Relaxed surfaces of RbK2OCl (P4/mbm)

Miller indices refer to the conventional cell with roughly a = 7.2 Å, c = 5.6 Å. A slab's termination, or an adsorbate's site, needn't be the most stable one. Unless it was free, the lattice is the bulk crystal's, which may come from another functional.

A (101) slab (6 Cl, 12 K, 6 O and 6 Rb atoms), relaxed in r2SCAN+rVV10:
30
Lattice="7.0098 0 0 0 8.9194 0 0 0 28.2793" pbc="T T F"
K 3.072 0.592 7.282
Cl 3.246 3.202 8.869
O 3.592 7.922 8.87
Rb 6.743 3.279 8.952
K 5.922 7.296 9.418
K 2.308 6.039 9.84
O 6.886 5.188 10.628
Rb 3.299 0.627 11.01
Cl 6.849 0.937 11.247
K 4.698 4.124 11.735
K 1.227 3.658 12.325
Rb 6.749 6.902 12.919
O 3.327 2.46 13.112
Cl 3.197 6.661 13.126
K 5.462 1.421 14.067
K 1.957 0.547 14.213
Cl 6.702 4.226 15.153
O 6.831 8.426 15.167
Rb 3.245 3.985 15.36
K 4.732 7.229 15.954
K 1.193 6.762 16.545
Cl 3.344 1.03 17.032
Rb 6.804 1.34 17.269
O 3.381 5.699 17.651
K 5.813 4.847 18.439
K 2.417 3.591 18.861
Rb 3.238 7.607 19.327
O 0.087 2.965 19.41
Cl 6.751 7.685 19.41
K 6.577 1.375 20.997

A (100) slab (4 Cl, 8 K, 4 O and 4 Rb atoms), relaxed in r2SCAN+rVV10:
20
Lattice="5.5152 0 0 0 7.0098 0 0 0 28.9103" pbc="T T F"
K 2.758 5.008 7.986
Cl 0 3.732 9.117
Rb 0 0.216 9.444
O 2.758 6.914 9.395
K 2.758 2.309 10.259
K 2.758 5.692 11.595
O 2.758 3.337 12.638
Rb 0 3.35 12.651
Cl 0 6.833 12.856
K 2.758 1.159 13.989
K 2.758 4.664 14.921
Cl 0 3.328 16.054
O 2.758 6.841 16.272
Rb 0 6.855 16.259
K 2.758 2.187 17.315
K 2.758 5.814 18.651
O 2.758 3.409 19.515
Rb 0 3.721 19.466
Cl 0 0.227 19.793
K 2.758 1.503 20.924

A (110) slab (6 Cl, 12 K, 6 O and 6 Rb atoms), relaxed in r2SCAN+rVV10 with the first 10 atoms held:
30
Lattice="5.5152 0 0 0 9.9134 0 0 0 29.0055" pbc="T T F"
Cl 0 2.478 12.907
K 2.758 5.67 12.907
Cl 0 7.435 12.907
K 2.758 9.2 12.907
K 2.758 2.478 14.671
Rb 0 0 15.385
O 2.758 0 15.385
Rb 0 4.957 15.385
O 2.758 4.957 15.385
K 2.758 7.435 16.099
K 2.758 0.502 8.003
K 2.758 4.455 8.003
Cl 0 2.478 8.152
Cl 0 7.435 8.157
K 2.758 7.435 9.693
O 2.758 0.013 10.403
O 2.758 4.944 10.403
Rb 0 4.972 10.49
Rb 0 9.898 10.49
K 2.758 2.478 11.098
K 2.758 0.741 17.849
Cl 0 2.478 17.752
K 2.758 4.215 17.849
Cl 0 7.435 17.96
Rb 0 0.036 20.109
Rb 0 4.921 20.109
K 2.758 7.435 20.19
O 2.758 0.147 20.317
O 2.758 4.809 20.317
K 2.758 2.478 21.358

A (001) slab (6 Cl, 12 K, 6 O and 6 Rb atoms), relaxed in r2SCAN+rVV10 with the first 10 atoms held:
30
Lattice="7.0098 0 0 0 7.0098 0 0 0 29.6881" pbc="T T F"
O 0 0 13.465
K 2.257 1.248 13.465
K 5.762 2.257 13.465
O 3.505 3.505 13.465
K 1.248 4.753 13.465
K 4.753 5.762 13.465
Rb 0 0 16.223
Cl 3.505 0 16.223
Cl 0 3.505 16.223
Rb 3.505 3.505 16.223
K 2.2 1.305 7.915
K 5.705 2.2 7.915
K 1.305 4.81 7.915
K 4.81 5.705 7.915
O 0 0 8.004
O 3.505 3.505 8.004
Rb 0 0 10.713
Cl 3.505 0 10.665
Cl 0 3.505 10.665
Rb 3.505 3.505 10.713
K 2.213 1.292 18.94
K 5.717 2.213 18.94
K 1.292 4.797 18.94
K 4.797 5.717 18.94
O 0 0 19.008
O 3.505 3.505 19.008
Cl 3.505 0 21.463
Cl 0 3.505 21.463
Rb 0 0 21.661
Rb 3.505 3.505 21.661

A (102) slab (10 Cl, 20 K, 10 O and 10 Rb atoms), relaxed in r2SCAN+rVV10 with the first 18 atoms held:
50
Lattice="7.0098 0 0 0 15.0655 0 0 0 28.3614" pbc="T T F"
Cl 0 7.3 12.256
Rb 3.505 7.3 12.256
O 3.505 14.832 12.256
K 5.762 13.671 12.713
K 2.257 12.732 13.082
Rb 0 4.038 13.539
Cl 3.505 4.038 13.539
O 0 11.571 13.539
K 4.753 10.41 13.996
K 1.248 9.47 14.365
Cl 0 0.776 14.822
Rb 3.505 0.776 14.822
O 3.505 8.309 14.822
K 5.762 7.148 15.279
K 2.257 6.209 15.649
O 0 5.048 16.105
Rb 0 12.58 16.105
Cl 3.505 12.58 16.105
K 0.333 11.601 7.51
Rb 6.831 1.837 8.497
O 6.816 9.576 8.473
K 4.556 8.579 8.586
Cl 3.29 1.714 8.78
K 1.408 7.893 9.355
O 3.515 6.468 9.701
Cl 0.012 13.85 9.764
Rb 3.514 13.743 9.854
K 5.736 5.355 10.078
K 2.275 4.322 10.216
O 6.952 3.11 10.759
Rb 6.831 10.531 11.007
Cl 3.36 10.571 11.048
K 4.774 1.933 11.525
K 1.388 1.103 11.66
K 4.893 3.711 16.701
K 1.269 2.881 16.837
Cl 6.865 9.309 17.314
Rb 3.326 9.349 17.354
O 3.447 1.705 17.602
K 5.78 0.493 18.145
K 2.231 14.525 18.284
Rb 0.009 6.137 18.508
Cl 3.517 6.03 18.598
O 0.01 13.412 18.66
K 4.913 11.987 19.007
Cl 6.795 3.101 19.582
K 1.051 11.301 19.775
Rb 3.326 2.978 19.864
O 3.311 10.305 19.888
K 3.838 8.279 20.851

A (201) slab (8 Cl, 16 K, 8 O and 8 Rb atoms), relaxed in r2SCAN+rVV10 with the first 12 atoms held:
40
Lattice="7.0098 0 0 0 13.0694 0 0 0 27.7325" pbc="T T F"
O 3.505 0.448 12.387
O 0 6.982 12.387
K 4.753 6.313 13.44
K 5.762 12.848 13.44
Cl 0 2.775 13.866
Rb 3.505 2.775 13.866
Rb 0 9.31 13.866
Cl 3.505 9.31 13.866
K 1.248 5.772 14.292
K 2.257 12.306 14.292
O 3.505 5.102 15.345
O 0 11.637 15.345
K 3.065 9.98 7.625
Cl 3.236 0.047 8.048
Rb 6.792 0.052 8.189
K 2.086 3.042 8.418
O 0.051 2.249 9.44
O 3.635 8.875 9.57
K 5.925 8.47 10.445
K 4.724 1.634 10.468
Cl 3.249 4.424 11.001
Rb 6.737 4.566 10.984
Rb 3.368 11.155 11.016
Cl 6.973 11.406 10.963
K 2.316 7.491 11.175
K 1.3 1.218 11.427
K 4.805 10.866 16.305
K 5.821 4.593 16.557
Rb 6.873 0.93 16.717
Rb 3.232 7.519 16.748
Cl 6.754 7.661 16.731
Cl 3.469 0.678 16.77
K 2.42 3.614 17.287
K 1.219 10.451 17.265
O 0.13 3.21 18.163
O 3.556 9.836 18.292
K 5.591 9.042 19.315
Rb 3.287 12.032 19.544
Cl 6.741 12.037 19.684
K 6.57 2.104 20.107

A (221) slab (10 Cl, 20 K, 10 O and 10 Rb atoms), relaxed in r2SCAN+rVV10 with the first 20 atoms held:
50
Lattice="9.9134 0 0 4.9567 12.093 0 0 0 26.7237" pbc="T T F"
O 4.957 5.514 11.341
O 9.913 5.514 11.341
K 5.67 11.561 11.341
K 9.2 11.561 11.341
K 7.435 5.222 11.992
Cl 2.478 1.983 12.471
Cl 7.435 1.983 12.471
Rb 4.957 8.03 12.471
Rb 9.913 8.03 12.471
K 12.392 10.838 12.95
K 4.243 4.498 13.602
K 10.627 4.498 13.602
O 4.957 10.545 13.602
O 9.913 10.545 13.602
K 7.435 10.252 14.253
Rb 4.957 0.967 14.732
Rb 9.913 0.967 14.732
Cl 7.435 7.014 14.732
Cl 12.392 7.014 14.732
K 7.435 3.775 15.211
K 2.478 1.262 8.213
Rb 4.937 10.155 8.182
Rb 9.933 10.155 8.182
Cl 2.478 4.493 8.299
Cl 7.435 4.113 8.53
O 4.82 0.375 9.046
O 10.05 0.375 9.046
K 7.435 0.976 8.957
K 5.3 6.187 9.019
K 9.57 6.187 9.019
Cl 7.435 8.783 9.919
Cl 12.392 9.044 10.084
Rb 4.872 2.94 10.226
Rb 9.999 2.94 10.226
K 2.478 6.011 10.902
O 4.988 3.526 16.031
O 9.882 3.526 16.031
K 4.272 9.693 15.994
K 10.598 9.693 15.994
K 2.478 3.672 16.441
Cl 7.435 0.166 16.804
Cl 2.478 0.503 17.036
Rb 5.17 6.312 16.984
Rb 9.7 6.312 16.984
K 5.17 1.901 17.887
K 9.7 1.901 17.887
O 4.909 8.616 18.117
O 9.962 8.616 18.117
K 7.435 9.297 18.561
K 12.392 8.921 19.045

A (112) slab (10 Cl, 20 K, 10 O and 10 Rb atoms), relaxed in r2SCAN+rVV10 with the first 19 atoms held:
50
Lattice="9.9134 0 0 0 11.3443 0 0 0 27.091" pbc="T T F"
K 5.67 1.856 11.912
K 9.2 1.856 11.912
Cl 2.478 7.528 11.912
Cl 7.435 7.528 11.912
K 2.478 0.314 12.77
Rb 0 5.363 13.117
Rb 4.957 5.363 13.117
O 0 11.035 13.117
O 4.957 11.035 13.117
K 7.435 10.411 13.464
Cl 2.478 3.197 14.321
Cl 7.435 3.197 14.321
K 0.714 8.869 14.321
K 4.243 8.869 14.321
K 7.435 7.327 15.179
Rb 0 1.031 15.526
Rb 4.957 1.031 15.526
O 0 6.703 15.526
O 4.957 6.703 15.526
K 2.478 9.116 7.578
K 7.435 8.798 7.724
O 0.063 8.443 8.294
O 4.894 8.443 8.294
Rb 4.959 2.367 8.447
Rb 9.911 2.367 8.447
Cl 7.435 0.679 9.609
K 0.531 6.437 9.569
K 4.426 6.437 9.569
Cl 2.478 0.769 9.681
K 7.435 4.825 10.372
O 4.984 3.977 10.485
O 9.886 3.977 10.485
Rb 4.999 9.821 10.524
Rb 9.871 9.821 10.524
K 2.478 3.63 11.103
K 2.478 6.056 15.589
K 5.262 4.381 16.831
K 9.608 4.381 16.831
Cl 2.478 10.046 16.921
Cl 7.435 10.054 16.911
Rb 0.016 7.685 17.903
Rb 4.94 7.685 17.903
O 5.007 2.086 18.061
O 9.863 2.086 18.061
K 2.478 2.711 18.571
Cl 2.478 5.731 18.573
Cl 7.435 5.798 18.552
K 4.978 11.166 18.666
K 9.892 11.166 18.666
K 7.435 2.71 18.866
